Relaxed structures: F-43m AlP(111)A on Fm-3m CaF2(111)

4 cells of AlP(111)A on 4 of CaF2(111), with [10-1] along [10-1]; the film is strained by −0.7% and −0.7% in the plane and +0.4% along its normal. The learned potential PET-MAD placed the film on the substrate, for up to three pairs of terminations. DFT then relaxed up to 6 Å on each side of the interface, with the rest of the substrate held and the rest of the film rigid, and the same atoms of each slab alone.

The interface (28 Al, 24 Ca, 48 F and 28 P atoms), relaxed in r2SCAN+rVV10:
128
Lattice="7.6747 0 0 -3.8374 6.6465 0 0 0 53.76" pbc="T T F"
F 0.004 0.002 7.125
F 3.842 0.002 7.125
F -1.914 3.325 7.125
F 1.923 3.325 7.125
Ca 1.921 1.106 7.934
Ca 5.758 1.106 7.934
Ca 0.002 4.429 7.934
Ca 3.839 4.429 7.934
F 0.004 2.216 8.724
F 3.842 2.216 8.724
F -1.914 5.539 8.724
F 1.923 5.539 8.724
F 1.919 1.107 10.266
F 5.756 1.107 10.266
F 0 4.431 10.266
F 3.838 4.431 10.266
Ca -0.004 2.215 11.05
Ca 3.834 2.215 11.05
Ca -1.922 5.538 11.05
Ca 1.915 5.538 11.05
F 1.919 3.322 11.839
F 5.756 3.322 11.839
F 0 6.645 11.839
F 3.838 6.645 11.839
F 0 2.216 13.41
F 3.837 2.216 13.41
F -1.919 5.539 13.41
F 1.919 5.539 13.41
Ca 0 0 14.193
Ca 3.837 0 14.193
Ca -1.919 3.323 14.193
Ca 1.919 3.323 14.193
F 1.919 1.108 14.977
F 5.756 1.108 14.977
F 0 4.431 14.977
F 3.837 4.431 14.977
F 0 0 16.543
F 3.837 0 16.543
F -1.919 3.323 16.543
F 1.919 3.323 16.543
Ca 1.919 1.108 17.326
Ca 5.756 1.108 17.326
Ca 0 4.431 17.326
Ca 3.837 4.431 17.326
F 0 2.216 18.11
F 3.837 2.216 18.11
F -1.919 5.539 18.11
F 1.919 5.539 18.11
F 1.919 1.089 19.68
F 5.756 1.108 19.675
F -0.016 4.441 19.68
F 3.854 4.44 19.68
Ca 0.003 2.216 20.455
Ca 3.835 2.217 20.454
Ca -1.919 5.539 20.478
Ca 1.919 5.536 20.455
F 1.919 3.323 21.179
F 3.848 0.006 21.267
F 7.665 0.006 21.267
F 5.757 3.311 21.267
F 0.103 2.274 22.806
F 3.736 2.274 22.805
F 1.92 5.421 22.806
F -1.918 5.538 22.853
Ca 3.885 0.026 23.598
Ca 7.627 0.028 23.603
Ca 1.92 3.323 23.587
Ca 5.757 3.268 23.599
F 5.756 1.108 23.859
F 1.92 1.094 24.444
F -0.011 4.437 24.444
F 3.851 4.437 24.444
Al 1.921 0.972 26.333
Al -0.116 4.498 26.333
Al 3.956 4.498 26.334
P 4.022 0.104 26.653
P 7.494 0.105 26.655
P 5.758 3.112 26.654
P 1.92 3.323 26.738
Al 3.845 0.004 29.01
Al 7.67 0.004 29.012
Al 5.757 3.315 29.01
Al 1.921 3.322 29.134
P -1.916 5.538 29.829
P -0.01 2.21 29.853
P 3.85 2.208 29.854
P 1.919 5.551 29.853
Al 0.003 2.214 32.215
Al 3.84 2.214 32.215
Al -1.916 5.538 32.215
Al 1.921 5.538 32.215
P 1.921 1.107 33.017
P 5.759 1.107 33.017
P 0.003 4.43 33.017
P 3.84 4.43 33.017
Al 1.921 1.107 35.383
Al 5.759 1.107 35.383
Al 0.003 4.43 35.383
Al 3.84 4.43 35.383
P -1.916 3.322 36.185
P 1.921 3.322 36.185
P -3.834 6.645 36.185
P 0.003 6.645 36.185
Al -1.916 3.322 38.551
Al 1.921 3.322 38.551
Al -3.835 6.645 38.551
Al 0.003 6.645 38.551
P 0.003 2.214 39.353
P 3.84 2.214 39.353
P -1.916 5.538 39.353
P 1.922 5.538 39.353
Al 0.003 2.214 41.719
Al 3.84 2.214 41.719
Al -1.916 5.538 41.719
Al 1.921 5.538 41.719
P 1.917 1.104 42.458
P 5.763 1.104 42.457
P 3.841 4.436 42.456
P 0.002 4.43 42.677
Al 1.767 1.023 44.794
Al 5.894 1.021 44.797
Al 3.831 4.594 44.794
Al -0.011 4.431 45.145
P 3.829 0.104 45.68
P 1.999 3.271 45.68
P 5.658 3.265 45.683
P 3.833 6.641 45.855
Al 3.827 2.213 46.586

The strained slab of F-43m AlP(111)A alone (28 Al and 28 P atoms), relaxed in r2SCAN+rVV10:
56
Lattice="7.6747 0 0 -3.8374 6.6465 0 0 0 33.6" pbc="T T F"
P 4.043 0.116 6.842
P 7.471 0.117 6.842
Al 1.919 0.943 6.786
P 5.756 3.084 6.841
Al -0.141 4.51 6.786
Al 3.979 4.511 6.786
P 1.919 3.321 6.905
Al 3.848 0.002 9.218
Al 7.668 0.003 9.218
Al 5.758 3.31 9.218
Al 1.921 3.321 9.328
P -0.007 2.207 10.078
P 3.849 2.207 10.078
P -1.917 5.536 10.069
P 1.921 5.547 10.078
Al 0.003 2.212 12.441
Al 3.84 2.212 12.441
Al -1.916 5.535 12.441
Al 1.922 5.535 12.441
P 1.922 1.104 13.243
P 5.759 1.104 13.243
P 0.003 4.427 13.243
P 3.841 4.427 13.243
Al 1.922 1.104 15.609
Al 5.759 1.104 15.609
Al 0.003 4.427 15.609
Al 3.84 4.427 15.609
P -1.916 3.319 16.411
P 1.922 3.319 16.411
P -3.834 6.643 16.411
P 0.003 6.643 16.411
Al -1.916 3.319 18.777
Al 1.922 3.319 18.777
Al -3.834 6.643 18.777
Al 0.003 6.643 18.777
P 0.003 2.212 19.579
P 3.841 2.212 19.579
P -1.916 5.535 19.579
P 1.922 5.535 19.579
Al 0.003 2.212 21.945
Al 3.84 2.212 21.945
Al -1.916 5.535 21.945
Al 1.922 5.535 21.945
P 1.917 1.101 22.683
P 5.764 1.101 22.683
P 3.841 4.433 22.682
P 0.002 4.427 22.903
Al 1.767 1.02 25.019
Al 5.894 1.018 25.022
Al 3.831 4.591 25.019
Al -0.011 4.428 25.371
P 3.829 0.101 25.906
P 1.999 3.268 25.905
P 5.658 3.262 25.909
P 3.833 6.638 26.081
Al 3.827 2.21 26.812

The interface (28 Al, 24 Ca, 48 F and 28 P atoms), relaxed in r2SCAN+rVV10:
128
Lattice="7.6747 0 0 -3.8374 6.6465 0 0 0 53.76" pbc="T T F"
F 0.004 0.002 6.681
F 3.842 0.002 6.681
F -1.914 3.325 6.681
F 1.923 3.325 6.681
Ca 1.921 1.106 7.49
Ca 5.758 1.106 7.49
Ca 0.002 4.429 7.49
Ca 3.839 4.429 7.49
F 0.004 2.216 8.28
F 3.842 2.216 8.28
F -1.914 5.539 8.28
F 1.923 5.539 8.28
F 1.919 1.107 9.822
F 5.756 1.107 9.822
F 0 4.431 9.822
F 3.838 4.431 9.822
Ca -0.004 2.215 10.606
Ca 3.834 2.215 10.606
Ca -1.922 5.538 10.606
Ca 1.915 5.538 10.606
F 1.919 3.322 11.395
F 5.756 3.322 11.395
F 0 6.645 11.395
F 3.838 6.645 11.395
F 0 2.216 12.966
F 3.837 2.216 12.966
F -1.919 5.539 12.966
F 1.919 5.539 12.966
Ca 0 0 13.749
Ca 3.837 0 13.749
Ca -1.919 3.323 13.749
Ca 1.919 3.323 13.749
F 1.919 1.108 14.533
F 5.756 1.108 14.533
F 0 4.431 14.533
F 3.837 4.431 14.533
F 0 0 16.099
F 3.837 0 16.099
F -1.919 3.323 16.099
F 1.919 3.323 16.099
Ca 1.919 1.108 16.883
Ca 5.756 1.108 16.883
Ca 0 4.431 16.883
Ca 3.837 4.431 16.883
F 0 2.216 17.666
F 3.837 2.216 17.666
F -1.919 5.539 17.666
F 1.919 5.539 17.666
F 1.95 1.092 19.234
F 5.724 1.089 19.227
F 3.835 4.429 19.234
F 0.003 4.466 19.233
Ca -0.004 2.213 19.958
Ca 3.84 2.246 20.029
Ca -1.947 5.523 20.039
Ca 1.947 5.526 20.029
F -0.004 0.036 20.762
F -1.889 3.301 20.763
F 1.888 3.306 20.774
F 3.843 0.004 20.855
F -0.019 2.204 22.246
F 3.853 2.495 22.425
F -2.19 5.382 22.402
F 2.167 5.414 22.425
Ca 3.877 0.022 23.063
Ca 1.792 3.249 23.14
Ca 0.012 0.126 23.187
Ca -1.802 3.27 23.185
F 2.054 1.025 23.654
F -0.004 4.588 23.653
F 5.653 1.049 23.778
F 3.986 4.521 25.072
P 0.12 2.286 25.509
Al 3.966 4.509 26.854
Al 1.747 1.349 27.113
Al 6.168 1.348 27.107
Al 0.121 4.166 27.111
P 3.96 2.275 27.604
P -1.778 5.622 27.615
P 2.028 5.62 27.606
P 0.12 2.288 28.504
Al 3.962 2.28 30.077
Al -1.785 5.619 30.082
Al 2.035 5.618 30.077
Al 0.124 2.29 30.717
P 3.963 0.075 30.94
P -1.875 3.444 31.048
P 2.123 3.444 31.047
P -3.713 6.628 31.048
Al 0.124 0.075 33.392
Al 3.962 0.075 33.392
Al -1.794 3.398 33.392
Al 2.043 3.398 33.392
P 2.043 1.182 34.194
P 5.88 1.182 34.194
P 0.124 4.506 34.194
P 3.962 4.506 34.194
Al 2.043 1.183 36.56
Al 5.88 1.183 36.56
Al 0.124 4.506 36.56
Al 3.962 4.506 36.56
P 0.124 2.29 37.362
P 3.962 2.29 37.362
P -1.794 5.613 37.362
P 2.043 5.613 37.362
Al 0.124 2.29 39.728
Al 3.962 2.29 39.728
Al -1.794 5.614 39.728
Al 2.043 5.614 39.728
P 0.124 0.075 40.53
P 3.962 0.075 40.53
P -1.794 3.398 40.53
P 2.043 3.398 40.53
Al 0.119 0.082 42.899
Al 3.956 0.064 42.902
Al -1.784 3.414 42.901
Al 2.02 3.416 42.901
P 2.057 1.202 43.703
P 5.854 1.202 43.704
P 0.117 4.515 43.677
P 3.954 4.488 43.702
Al 1.641 0.968 46.024
Al 6.267 0.968 46.026
Al 3.951 4.966 46.022
Al 0.116 4.521 46.051
P 0.117 2.354 47.03
P -1.762 5.598 47.03
P 1.992 5.601 47.029

The strained slab of F-43m AlP(111)A alone (28 Al and 28 P atoms), relaxed in r2SCAN+rVV10:
56
Lattice="7.6747 0 0 -3.8374 6.6465 0 0 0 35.84" pbc="T T F"
P 3.963 0.075 7.095
Al 2.284 1.046 8.587
Al 5.642 1.045 8.587
Al 0.126 4.783 8.587
P 0.125 2.291 9.029
Al 3.964 4.508 9.475
P 3.963 2.27 9.705
P -1.773 5.626 9.705
P 2.026 5.626 9.704
Al 0.125 2.291 11.615
Al 3.962 2.308 12.044
Al -1.809 5.605 12.044
Al 2.06 5.605 12.044
P 0.125 0.149 12.724
P -1.73 3.362 12.725
P 1.98 3.362 12.725
P 3.963 0.075 12.775
Al 0.123 0.074 15.105
Al 3.96 0.074 15.105
Al -1.796 3.397 15.105
Al 2.042 3.397 15.105
P 2.042 1.182 15.907
P 5.879 1.182 15.907
P 0.123 4.505 15.907
P 3.96 4.505 15.907
Al 2.042 1.182 18.273
Al 5.879 1.182 18.273
Al 0.123 4.505 18.273
Al 3.96 4.505 18.273
P 0.123 2.289 19.075
P 3.96 2.289 19.075
P -1.796 5.613 19.075
P 2.042 5.613 19.075
Al 0.123 2.29 21.441
Al 3.96 2.29 21.441
Al -1.796 5.613 21.441
Al 2.042 5.613 21.441
P 0.123 0.074 22.243
P 3.96 0.074 22.243
P -1.796 3.397 22.243
P 2.042 3.397 22.243
Al 0.118 0.082 24.612
Al 3.955 0.063 24.615
Al -1.785 3.414 24.614
Al 2.018 3.415 24.614
P 2.055 1.201 25.416
P 5.852 1.201 25.417
P 0.116 4.514 25.39
P 3.953 4.487 25.415
Al 1.639 0.967 27.737
Al 6.265 0.968 27.739
Al 3.95 4.966 27.735
Al 0.114 4.52 27.764
P 0.115 2.353 28.743
P -1.763 5.598 28.744
P 1.991 5.6 28.742
